Relaxed structures from a DFT study of interstitial O at the Σ5 (310)[001] symmetric tilt grain boundary in CsCl-type RuAl

They can include metastable forms and reference structures, such as a clean host or a free molecule. Learned potentials proposed many of the starting structures, and made any amorphous part.

A periodic cell (Al78ORu78), relaxed in r2SCAN with the first 24 atoms held:
157
Lattice="8.9491 0 0 0 9.4332 0 0 0 25.0331" pbc="T T T"
Ru 1.492 8.683 0.612
Ru 4.475 8.683 0.612
Ru 7.458 8.683 0.612
Al 0 4.099 0.861
Al 2.983 4.099 0.861
Al 5.966 4.099 0.861
Ru 1.492 5.923 1.692
Ru 4.475 5.923 1.692
Ru 7.458 5.923 1.692
Al 0 0.98 1.961
Al 2.983 0.98 1.961
Al 5.966 0.98 1.961
Al 0 8.631 23.527
Al 2.983 8.631 23.527
Al 5.966 8.631 23.527
Ru 1.492 3.82 23.87
Ru 4.475 3.82 23.87
Ru 7.458 3.82 23.87
Al 0 1.786 24.472
Al 2.983 1.786 24.472
Al 5.966 1.786 24.472
Ru 0 6.539 24.729
Ru 2.983 6.539 24.729
Ru 5.966 6.539 24.729
Ru 1.492 2.961 2.54
Ru 4.475 2.96 2.538
Ru 7.458 2.961 2.538
Al 0 7.757 2.622
Al 2.983 7.757 2.622
Al 5.966 7.756 2.623
Al 0 4.813 3.616
Al 2.984 4.813 3.616
Al 5.966 4.815 3.614
Ru 1.492 0.108 3.684
Ru 4.475 0.108 3.682
Ru 7.457 0.108 3.682
Al -0.001 2.04 4.531
Al 2.985 2.04 4.531
Al 5.967 2.037 4.533
Ru 1.491 6.729 4.472
Ru 4.474 6.73 4.472
Ru 7.458 6.73 4.472
Ru 1.492 3.884 5.478
Ru 4.479 3.883 5.478
Ru 7.455 3.883 5.477
Al 2.986 8.568 5.54
Al 5.967 8.568 5.542
Al 8.948 8.568 5.539
Al 2.991 5.814 6.345
Al 5.967 5.819 6.345
Al 8.944 5.814 6.346
Ru 1.493 1.059 6.423
Ru 4.475 1.056 6.427
Ru 7.46 1.056 6.427
Al 2.995 2.908 7.375
Al 5.968 2.902 7.385
Al 8.941 2.908 7.375
Ru 1.493 7.64 7.387
Ru 4.476 7.646 7.4
Ru 7.458 7.647 7.4
Ru 1.494 4.853 8.197
Ru 4.487 4.855 8.21
Ru 7.449 4.855 8.21
Al 0.003 0.135 8.297
Al 2.984 0.135 8.297
Al 5.968 0.14 8.302
Ru 1.494 2.022 9.336
Al 0 6.64 9.28
Al 2.987 6.64 9.28
Al 5.968 6.64 9.29
Ru 4.473 2.016 9.358
Ru 7.465 2.016 9.358
Al 2.993 3.999 9.947
Al 8.944 3.999 9.947
Al 5.968 3.974 10.004
Ru 1.494 8.505 10.15
Ru 4.478 8.507 10.174
Ru 7.458 8.506 10.174
Al 0.002 0.816 11.021
Al 2.986 0.816 11.021
Al 5.969 0.832 11.014
Ru 1.493 5.606 11.309
Ru 4.477 5.65 11.318
Ru 7.46 5.65 11.319
Al 0.02 7.658 11.954
Al 2.967 7.658 11.954
Al 5.968 7.689 11.961
Ru 3.166 3.011 12.122
Ru 8.767 3.011 12.122
Ru 5.967 2.931 12.221
O 1.493 2.092 12.786
Ru 1.494 0.007 13.101
Ru 4.496 0.702 13.142
Ru 7.441 0.699 13.142
Al 3.034 5.339 13.382
Al 5.967 5.329 13.377
Al 8.902 5.34 13.382
Ru 1.493 3.551 14.17
Ru 4.493 3.47 14.271
Ru 7.441 3.471 14.271
Al 3.13 8.369 14.521
Al 5.968 8.403 14.508
Al 8.807 8.368 14.521
Ru 1.494 6.521 15.008
Ru 4.505 6.407 15.13
Ru 7.431 6.406 15.128
Al 2.99 1.619 15.168
Al 5.968 1.634 15.171
Al 8.944 1.619 15.168
Al 0.031 4.612 16.132
Al 2.956 4.611 16.132
Al 5.967 4.57 16.181
Ru 1.493 9.283 16.194
Ru 4.494 9.298 16.259
Ru 7.442 9.297 16.259
Ru 1.493 2.687 16.983
Ru 4.47 2.683 17.022
Ru 7.466 2.683 17.022
Al 0.008 7.368 17.078
Al 2.978 7.368 17.079
Al 5.967 7.36 17.106
Ru 1.493 5.53 18.009
Ru 4.466 5.524 18.028
Ru 7.468 5.524 18.027
Al 0.017 0.855 18.074
Al 2.968 0.855 18.074
Al 5.968 0.866 18.104
Al 0.011 3.611 18.892
Al 2.973 3.611 18.892
Al 5.967 3.612 18.904
Ru 1.492 8.37 18.964
Ru 4.47 8.369 18.97
Ru 7.463 8.369 18.97
Ru 1.492 1.79 19.933
Ru 4.468 1.792 19.94
Ru 7.465 1.792 19.94
Al 0.004 6.523 19.92
Al 2.98 6.523 19.92
Al 5.966 6.522 19.918
Ru 1.492 4.595 20.766
Ru 4.473 4.591 20.768
Ru 7.46 4.592 20.767
Al 0.002 9.305 20.829
Al 2.981 9.305 20.828
Al 5.966 9.305 20.828
Al 0.003 2.818 21.822
Al 2.981 2.817 21.822
Al 5.966 2.817 21.821
Ru 1.492 7.436 21.88
Ru 4.475 7.437 21.879
Ru 7.457 7.437 21.879
Al 0 5.478 22.536
Al 2.984 5.479 22.536
Al 5.966 5.478 22.535
Ru 1.492 0.948 22.704
Ru 4.475 0.948 22.705
Ru 7.458 0.948 22.705

A slab (Al78ORu78, net moment 4.2 μB), relaxed in r2SCAN with the first 24 atoms held:
157
Lattice="8.9491 0 0 0 9.4332 0 0 0 37.64" pbc="T T F"
Al 0.002 8.624 17.707
Al 2.985 8.624 17.707
Al 5.968 8.624 17.707
Ru 1.493 3.805 18.046
Ru 4.476 3.805 18.046
Ru 7.459 3.805 18.046
Al 0.002 1.776 18.647
Al 2.985 1.776 18.647
Al 5.968 1.776 18.647
Ru 0.002 6.536 18.913
Ru 2.985 6.536 18.913
Ru 5.968 6.536 18.913
Ru 1.493 8.679 19.827
Ru 4.476 8.679 19.827
Ru 7.459 8.679 19.827
Al 0.002 4.094 20.071
Al 2.985 4.094 20.071
Al 5.968 4.094 20.071
Ru 1.493 5.921 20.908
Ru 4.476 5.921 20.908
Ru 7.459 5.921 20.908
Al 0.002 0.979 21.171
Al 2.985 0.979 21.171
Al 5.968 0.979 21.171
Ru 0.003 2.755 6.495
Ru 2.987 2.754 6.495
Ru 5.97 2.755 6.495
Ru 1.495 0.966 7.483
Ru 4.479 0.966 7.483
Ru 7.462 0.966 7.484
Al 0.002 5.384 7.596
Al 2.985 5.384 7.597
Al 5.969 5.384 7.596
Ru 1.494 3.552 8.396
Ru 4.477 3.552 8.396
Ru 7.46 3.552 8.397
Al 0.002 8.408 8.424
Al 2.986 8.408 8.424
Al 5.969 8.408 8.424
Ru 1.494 6.486 9.228
Ru 4.478 6.486 9.228
Ru 7.461 6.486 9.228
Al 0.003 1.701 9.443
Al 2.986 1.701 9.443
Al 5.969 1.701 9.443
Al 0.002 4.644 10.338
Al 2.985 4.644 10.338
Al 5.968 4.644 10.338
Ru 1.494 9.275 10.314
Ru 4.477 9.275 10.314
Ru 7.46 9.275 10.314
Ru 1.494 2.733 11.223
Ru 4.477 2.733 11.223
Ru 7.46 2.733 11.223
Al 0.002 7.401 11.211
Al 2.985 7.401 11.211
Al 5.969 7.401 11.211
Al 0.002 0.842 12.195
Al 2.985 0.842 12.195
Al 5.968 0.842 12.195
Ru 1.494 5.556 12.201
Ru 4.476 5.556 12.2
Ru 7.46 5.556 12.201
Al 0.002 3.638 13.101
Al 2.985 3.638 13.101
Al 5.968 3.638 13.101
Ru 1.494 8.38 13.116
Ru 4.476 8.379 13.116
Ru 7.46 8.379 13.116
Ru 1.493 1.782 14.085
Ru 4.476 1.782 14.085
Ru 7.459 1.782 14.085
Al 0.002 6.535 14.093
Al 2.985 6.535 14.093
Al 5.968 6.535 14.093
Ru 1.493 4.602 14.956
Ru 4.476 4.602 14.955
Ru 7.459 4.602 14.955
Al 0.002 9.306 14.993
Al 2.985 9.306 14.993
Al 5.968 9.306 14.993
Al 0.002 2.809 15.983
Al 2.985 2.809 15.983
Al 5.968 2.809 15.983
Ru 1.493 7.44 16.048
Ru 4.476 7.44 16.048
Ru 7.459 7.44 16.048
Al 0.001 5.479 16.721
Al 2.985 5.479 16.721
Al 5.968 5.479 16.721
Ru 1.494 0.942 16.872
Ru 4.476 0.942 16.872
Ru 7.46 0.942 16.873
Ru 1.493 2.958 21.752
Ru 4.477 2.96 21.757
Ru 7.459 2.96 21.757
Al 0.002 7.744 21.86
Al 2.984 7.744 21.86
Al 5.968 7.743 21.86
Al 0.002 4.818 22.83
Al 2.984 4.818 22.83
Al 5.968 4.819 22.831
Ru 1.493 0.106 22.897
Ru 4.477 0.105 22.896
Ru 7.458 0.104 22.896
Ru 1.493 6.715 23.721
Ru 4.476 6.715 23.723
Ru 7.459 6.714 23.722
Al 2.988 2.024 23.754
Al 5.968 2.027 23.751
Al 8.948 2.024 23.754
Ru 1.494 3.869 24.688
Ru 4.477 3.871 24.691
Ru 7.459 3.871 24.691
Al 2.99 8.562 24.752
Al 5.968 8.559 24.753
Al 8.946 8.562 24.752
Ru 1.494 1.041 25.647
Al 0.001 5.778 25.607
Al 2.987 5.777 25.606
Al 5.969 5.778 25.609
Ru 4.487 1.041 25.656
Ru 7.451 1.041 25.656
Al 2.992 2.914 26.584
Al 5.968 2.917 26.595
Al 8.946 2.915 26.583
Ru 1.494 7.637 26.596
Ru 4.482 7.636 26.616
Ru 7.454 7.637 26.616
Al 3.008 0.097 27.526
Al 8.931 0.096 27.526
Ru 1.495 4.808 27.463
Ru 4.483 4.811 27.473
Ru 7.455 4.81 27.473
Al 5.969 0.08 27.571
Ru 1.494 2.003 28.521
Al 2.993 6.65 28.462
Al 5.969 6.663 28.488
Al 8.944 6.651 28.461
Ru 4.48 2.015 28.557
Ru 7.46 2.014 28.557
Al 0.017 3.899 29.317
Al 2.972 3.898 29.319
Al 5.969 3.903 29.363
Ru 1.496 8.54 29.385
Ru 7.483 8.55 29.548
Ru 4.455 8.55 29.552
Al 0.035 0.937 30.161
Al 2.954 0.94 30.161
Al 5.97 0.938 30.178
Ru 1.494 5.68 30.293
Ru 4.45 5.688 30.345
Ru 7.491 5.687 30.347
Al 5.971 7.426 31.166
Al 0.051 7.491 31.245
Al 2.937 7.487 31.247
O 1.493 7.119 32.217

A slab (Al78ORu78, net moment 1.8 μB), relaxed in r2SCAN with the first 24 atoms held:
157
Lattice="8.9491 0 0 0 9.4332 0 0 0 37.64" pbc="T T F"
Al 0.002 8.624 17.707
Al 2.985 8.624 17.707
Al 5.968 8.624 17.707
Ru 1.493 3.805 18.046
Ru 4.476 3.805 18.046
Ru 7.459 3.805 18.046
Al 0.002 1.776 18.647
Al 2.985 1.776 18.647
Al 5.968 1.776 18.647
Ru 0.002 6.536 18.913
Ru 2.985 6.536 18.913
Ru 5.968 6.536 18.913
Ru 1.493 8.679 19.827
Ru 4.476 8.679 19.827
Ru 7.459 8.679 19.827
Al 0.002 4.094 20.071
Al 2.985 4.094 20.071
Al 5.968 4.094 20.071
Ru 1.493 5.921 20.908
Ru 4.476 5.921 20.908
Ru 7.459 5.921 20.908
Al 0.002 0.979 21.171
Al 2.985 0.979 21.171
Al 5.968 0.979 21.171
O 1.501 5.839 6.367
Ru 0.016 2.669 6.492
Ru 2.926 2.683 6.482
Ru 6.009 2.71 6.488
Ru 1.496 0.9 7.534
Ru 4.459 0.945 7.506
Ru 7.474 0.934 7.5
Al 0.155 5.474 7.457
Al 2.844 5.466 7.46
Al 5.958 5.395 7.571
Ru 4.426 3.585 8.319
Ru 7.513 3.598 8.315
Ru 1.493 3.509 8.444
Al 5.961 8.38 8.437
Al 0.015 8.392 8.482
Al 2.981 8.398 8.471
Ru 4.441 6.471 9.184
Ru 7.494 6.469 9.178
Al 2.998 1.701 9.446
Al 5.965 1.741 9.411
Al 8.94 1.7 9.447
Ru 1.496 6.472 9.385
Al 3.001 4.624 10.322
Al 5.965 4.635 10.298
Al 8.94 4.628 10.327
Ru 4.49 9.285 10.318
Ru 7.445 9.284 10.315
Ru 1.495 9.283 10.351
Ru 1.494 2.723 11.236
Ru 4.481 2.736 11.213
Ru 7.455 2.737 11.21
Al 3.012 7.414 11.24
Al 5.968 7.391 11.184
Al 8.924 7.414 11.238
Al 2.997 0.842 12.206
Al 5.969 0.85 12.197
Al 8.939 0.842 12.203
Ru 1.494 5.556 12.201
Ru 4.486 5.551 12.188
Ru 7.449 5.551 12.188
Al 0 3.642 13.096
Al 2.986 3.641 13.097
Al 5.968 3.637 13.097
Ru 1.493 8.379 13.127
Ru 4.487 8.377 13.121
Ru 7.449 8.377 13.12
Ru 1.493 1.784 14.086
Ru 4.477 1.787 14.085
Ru 7.46 1.787 14.085
Al 2.989 6.532 14.089
Al 5.968 6.53 14.092
Al 8.946 6.531 14.088
Ru 1.493 4.601 14.95
Ru 4.476 4.602 14.954
Ru 7.459 4.602 14.953
Al 2.989 9.306 14.994
Al 5.968 9.311 14.998
Al 8.946 9.306 14.994
Al 0.001 2.809 15.984
Al 2.986 2.809 15.984
Al 5.968 2.809 15.983
Ru 1.493 7.44 16.046
Ru 4.476 7.439 16.049
Ru 7.459 7.439 16.049
Al 0.002 5.48 16.72
Al 2.984 5.48 16.72
Al 5.968 5.479 16.72
Ru 1.493 0.942 16.872
Ru 4.476 0.943 16.873
Ru 7.46 0.943 16.873
Ru 1.493 2.959 21.758
Ru 4.476 2.96 21.758
Ru 7.459 2.96 21.758
Al 0.002 7.744 21.859
Al 2.984 7.744 21.859
Al 5.968 7.744 21.859
Al 0.002 4.818 22.831
Al 2.985 4.818 22.831
Al 5.968 4.818 22.831
Ru 1.493 0.104 22.896
Ru 4.476 0.104 22.896
Ru 7.459 0.104 22.896
Ru 1.493 6.716 23.721
Ru 4.476 6.716 23.721
Ru 7.459 6.716 23.721
Al 0.002 2.025 23.753
Al 2.985 2.025 23.754
Al 5.968 2.025 23.753
Ru 1.494 3.872 24.693
Ru 4.476 3.871 24.693
Ru 7.46 3.872 24.693
Al 0.002 8.561 24.754
Al 2.985 8.561 24.754
Al 5.968 8.561 24.754
Al 0.003 5.782 25.607
Al 2.986 5.782 25.607
Al 5.969 5.782 25.607
Ru 1.494 1.042 25.653
Ru 4.477 1.042 25.653
Ru 7.46 1.042 25.653
Al 0.003 2.914 26.589
Al 2.986 2.914 26.589
Al 5.969 2.914 26.589
Ru 1.494 7.639 26.612
Ru 4.477 7.639 26.612
Ru 7.46 7.639 26.612
Al 0.004 0.091 27.541
Al 2.987 0.091 27.541
Al 5.97 0.091 27.541
Ru 1.495 4.809 27.465
Ru 4.478 4.809 27.464
Ru 7.461 4.809 27.464
Ru 1.496 2.013 28.548
Ru 4.479 2.013 28.548
Ru 7.462 2.013 28.548
Al 0.003 6.653 28.464
Al 2.986 6.653 28.464
Al 5.969 6.653 28.464
Al 0.003 3.894 29.334
Al 2.987 3.894 29.334
Al 5.97 3.894 29.334
Ru 1.496 8.554 29.496
Ru 4.479 8.554 29.496
Ru 7.462 8.554 29.496
Al 0.003 0.944 30.169
Al 2.986 0.944 30.169
Al 5.969 0.944 30.169
Ru 1.496 5.667 30.341
Ru 4.479 5.667 30.341
Ru 7.462 5.667 30.341
Al 0.003 7.441 31.14
Al 2.986 7.441 31.14
Al 5.969 7.441 31.14

A slab (Al78ORu78, net moment 4.2 μB), relaxed in r2SCAN with the first 24 atoms held:
157
Lattice="8.9491 0 0 0 9.4332 0 0 0 37.64" pbc="T T F"
Al 0.002 8.624 17.707
Al 2.985 8.624 17.707
Al 5.968 8.624 17.707
Ru 1.493 3.805 18.046
Ru 4.476 3.805 18.046
Ru 7.459 3.805 18.046
Al 0.002 1.776 18.647
Al 2.985 1.776 18.647
Al 5.968 1.776 18.647
Ru 0.002 6.536 18.913
Ru 2.985 6.536 18.913
Ru 5.968 6.536 18.913
Ru 1.493 8.679 19.827
Ru 4.476 8.679 19.827
Ru 7.459 8.679 19.827
Al 0.002 4.094 20.071
Al 2.985 4.094 20.071
Al 5.968 4.094 20.071
Ru 1.493 5.921 20.908
Ru 4.476 5.921 20.908
Ru 7.459 5.921 20.908
Al 0.002 0.979 21.171
Al 2.985 0.979 21.171
Al 5.968 0.979 21.171
Ru 0.004 2.753 6.495
Ru 2.987 2.754 6.495
Ru 5.97 2.754 6.495
Ru 1.496 0.965 7.483
Ru 4.478 0.965 7.484
Ru 7.461 0.965 7.484
Al 0.002 5.383 7.596
Al 2.985 5.383 7.596
Al 5.968 5.383 7.596
Ru 1.494 3.552 8.397
Ru 4.477 3.552 8.397
Ru 7.46 3.552 8.397
Al 0.003 8.407 8.424
Al 2.986 8.407 8.424
Al 5.969 8.407 8.424
Ru 1.495 6.485 9.229
Ru 4.478 6.485 9.228
Ru 7.461 6.485 9.228
Al 0.003 1.701 9.443
Al 2.986 1.701 9.443
Al 5.969 1.701 9.443
Al 0.002 4.644 10.338
Al 2.985 4.644 10.338
Al 5.968 4.644 10.338
Ru 1.494 9.275 10.314
Ru 4.477 9.275 10.314
Ru 7.46 9.275 10.314
Ru 1.494 2.732 11.223
Ru 4.477 2.732 11.223
Ru 7.46 2.732 11.223
Al 0.002 7.4 11.211
Al 2.986 7.4 11.211
Al 5.969 7.4 11.211
Al 0.002 0.842 12.195
Al 2.985 0.842 12.195
Al 5.969 0.842 12.195
Ru 1.494 5.555 12.201
Ru 4.476 5.555 12.201
Ru 7.46 5.555 12.201
Al 0.002 3.637 13.101
Al 2.985 3.637 13.101
Al 5.968 3.637 13.101
Ru 1.494 8.379 13.116
Ru 4.477 8.379 13.116
Ru 7.46 8.379 13.116
Ru 1.493 1.782 14.085
Ru 4.476 1.782 14.086
Ru 7.459 1.782 14.086
Al 0.002 6.535 14.093
Al 2.985 6.535 14.093
Al 5.968 6.535 14.093
Ru 1.493 4.601 14.955
Ru 4.476 4.601 14.955
Ru 7.459 4.601 14.955
Al 0.002 9.305 14.993
Al 2.985 9.305 14.993
Al 5.968 9.305 14.993
Al 0.002 2.809 15.983
Al 2.985 2.809 15.983
Al 5.968 2.809 15.983
Ru 1.493 7.439 16.049
Ru 4.476 7.439 16.048
Ru 7.459 7.439 16.048
Al 0.002 5.479 16.721
Al 2.984 5.479 16.721
Al 5.968 5.479 16.721
Ru 1.494 0.942 16.872
Ru 4.476 0.942 16.872
Ru 7.46 0.942 16.872
Ru 1.493 2.961 21.762
Ru 4.476 2.959 21.756
Ru 7.46 2.959 21.756
Al 0.003 7.744 21.859
Al 2.983 7.744 21.859
Al 5.968 7.745 21.858
Al 2.987 4.819 22.832
Al 5.968 4.82 22.827
Al 8.947 4.819 22.832
Ru 1.493 0.105 22.901
Ru 4.475 0.104 22.897
Ru 7.46 0.104 22.897
Ru 1.492 6.718 23.724
Ru 4.477 6.719 23.719
Ru 7.458 6.719 23.719
Al 2.987 2.022 23.758
Al 5.968 2.023 23.751
Al 8.948 2.022 23.758
Ru 1.493 3.87 24.69
Ru 4.485 3.869 24.69
Ru 7.451 3.869 24.69
Al 0.003 8.564 24.757
Al 2.983 8.563 24.757
Al 5.967 8.561 24.75
Al 2.995 5.785 25.598
Al 5.967 5.782 25.602
Al 8.942 5.785 25.598
Ru 1.493 1.044 25.657
Ru 4.488 1.039 25.661
Ru 7.447 1.039 25.661
Al 3.012 2.923 26.571
Al 5.968 2.898 26.623
Al 8.924 2.922 26.572
Ru 1.493 7.633 26.607
Ru 4.487 7.643 26.614
Ru 7.449 7.643 26.614
Ru 1.494 4.81 27.436
Al 3.022 0.089 27.548
Al 8.915 0.09 27.548
Ru 4.487 4.809 27.462
Ru 7.449 4.809 27.462
Al 5.969 0.1 27.576
Ru 1.495 1.972 28.414
Al 3.013 6.631 28.453
Al 8.923 6.631 28.453
Al 5.969 6.676 28.48
Ru 4.438 2.008 28.617
Ru 7.499 2.007 28.615
Al 0.029 3.893 29.3
Al 2.957 3.893 29.298
Al 5.97 3.872 29.328
Ru 1.494 8.492 29.348
Ru 4.446 8.586 29.545
Ru 7.494 8.587 29.546
Al 5.969 0.951 30.21
Al 0.123 0.981 30.337
Al 2.865 0.979 30.338
Ru 4.479 5.647 30.328
Ru 7.458 5.648 30.328
Ru 1.494 5.658 30.322
Al 0.02 7.424 31.117
Al 2.969 7.424 31.116
Al 5.969 7.436 31.126
O 1.494 1.361 31.38

A slab (Al78ORu78, net moment 4.2 μB), relaxed in r2SCAN with the first 24 atoms held:
157
Lattice="8.9491 0 0 0 9.4332 0 0 0 37.64" pbc="T T F"
Al 0.002 8.624 17.707
Al 2.985 8.624 17.707
Al 5.968 8.624 17.707
Ru 1.493 3.805 18.046
Ru 4.476 3.805 18.046
Ru 7.459 3.805 18.046
Al 0.002 1.776 18.647
Al 2.985 1.776 18.647
Al 5.968 1.776 18.647
Ru 0.002 6.536 18.913
Ru 2.985 6.536 18.913
Ru 5.968 6.536 18.913
Ru 1.493 8.679 19.827
Ru 4.476 8.679 19.827
Ru 7.459 8.679 19.827
Al 0.002 4.094 20.071
Al 2.985 4.094 20.071
Al 5.968 4.094 20.071
Ru 1.493 5.921 20.908
Ru 4.476 5.921 20.908
Ru 7.459 5.921 20.908
Al 0.002 0.979 21.171
Al 2.985 0.979 21.171
Al 5.968 0.979 21.171
Ru 0.004 2.754 6.496
Ru 2.987 2.754 6.496
Ru 5.97 2.754 6.496
Ru 1.495 0.965 7.483
Ru 4.478 0.965 7.483
Ru 7.462 0.965 7.483
Al 0.002 5.384 7.596
Al 2.985 5.384 7.596
Al 5.968 5.384 7.597
Ru 1.494 3.552 8.397
Ru 4.477 3.552 8.397
Ru 7.46 3.552 8.397
Al 0.003 8.408 8.424
Al 2.986 8.408 8.424
Al 5.969 8.408 8.424
Ru 1.494 6.486 9.229
Ru 4.478 6.486 9.228
Ru 7.461 6.486 9.229
Al 0.003 1.701 9.443
Al 2.986 1.701 9.443
Al 5.969 1.701 9.443
Al 0.002 4.644 10.338
Al 2.985 4.644 10.338
Al 5.968 4.644 10.338
Ru 1.494 9.275 10.315
Ru 4.477 9.275 10.315
Ru 7.46 9.275 10.314
Ru 1.494 2.732 11.223
Ru 4.477 2.732 11.223
Ru 7.46 2.732 11.223
Al 0.002 7.4 11.211
Al 2.985 7.4 11.211
Al 5.969 7.4 11.211
Al 0.002 0.842 12.195
Al 2.985 0.842 12.195
Al 5.968 0.842 12.195
Ru 1.494 5.556 12.201
Ru 4.476 5.556 12.201
Ru 7.46 5.556 12.201
Al 0.002 3.637 13.101
Al 2.985 3.637 13.101
Al 5.968 3.637 13.101
Ru 1.494 8.379 13.116
Ru 4.476 8.379 13.116
Ru 7.46 8.379 13.116
Ru 1.493 1.782 14.086
Ru 4.476 1.782 14.085
Ru 7.459 1.782 14.086
Al 0.002 6.535 14.093
Al 2.985 6.535 14.093
Al 5.968 6.535 14.093
Ru 1.493 4.601 14.955
Ru 4.476 4.601 14.955
Ru 7.459 4.601 14.955
Al 0.002 9.305 14.993
Al 2.985 9.305 14.993
Al 5.968 9.305 14.993
Al 0.002 2.809 15.983
Al 2.985 2.809 15.983
Al 5.968 2.809 15.983
Ru 1.493 7.439 16.049
Ru 4.476 7.439 16.049
Ru 7.459 7.439 16.049
Al 0.001 5.479 16.721
Al 2.985 5.479 16.721
Al 5.967 5.479 16.721
Ru 1.493 0.942 16.873
Ru 4.476 0.942 16.872
Ru 7.46 0.942 16.873
Ru 1.493 2.959 21.755
Ru 4.476 2.959 21.756
Ru 7.459 2.959 21.755
Al 0.002 7.743 21.857
Al 2.985 7.743 21.859
Al 5.968 7.743 21.859
Al 0.002 4.816 22.831
Al 2.985 4.819 22.83
Al 5.968 4.818 22.831
Ru 1.493 0.102 22.895
Ru 4.476 0.103 22.898
Ru 7.46 0.102 22.895
Ru 1.491 6.715 23.721
Ru 4.476 6.715 23.721
Ru 7.462 6.715 23.721
Al 0.002 2.026 23.751
Al 2.984 2.025 23.751
Al 5.97 2.025 23.75
Ru 1.496 3.873 24.689
Ru 4.477 3.869 24.688
Ru 7.458 3.872 24.689
Al 0.002 8.562 24.758
Al 2.982 8.558 24.755
Al 5.972 8.558 24.755
Ru 1.494 1.041 25.648
Ru 4.477 1.043 25.648
Ru 7.46 1.042 25.648
Al 0.002 5.779 25.608
Al 2.985 5.775 25.608
Al 5.969 5.776 25.608
Al 0.004 2.911 26.579
Al 2.986 2.918 26.585
Al 5.968 2.918 26.585
Ru 1.492 7.635 26.625
Ru 4.477 7.633 26.605
Ru 7.463 7.636 26.626
Al 0.003 0.077 27.536
Al 2.991 0.09 27.527
Al 5.965 0.091 27.527
Ru 1.49 4.813 27.481
Ru 4.478 4.804 27.464
Ru 7.466 4.812 27.481
Ru 1.5 1.987 28.531
Ru 7.456 1.987 28.532
Al 2.983 6.642 28.458
Al 5.972 6.642 28.458
Al 0.003 6.658 28.487
Ru 4.478 2.027 28.556
Al 0.003 3.857 29.271
Al 2.954 3.887 29.328
Al 6.002 3.887 29.327
Ru 1.505 8.542 29.532
Ru 7.451 8.541 29.532
Ru 4.478 8.556 29.457
Al 2.994 0.947 30.163
Al 5.962 0.946 30.164
Al 0.003 0.962 30.153
Ru 4.478 5.643 30.314
Ru 1.451 5.652 30.422
Ru 7.505 5.652 30.423
Al 3.042 7.443 31.107
Al 5.912 7.444 31.109
Al 0.004 7.702 31.211
O 0.003 6.052 31.835
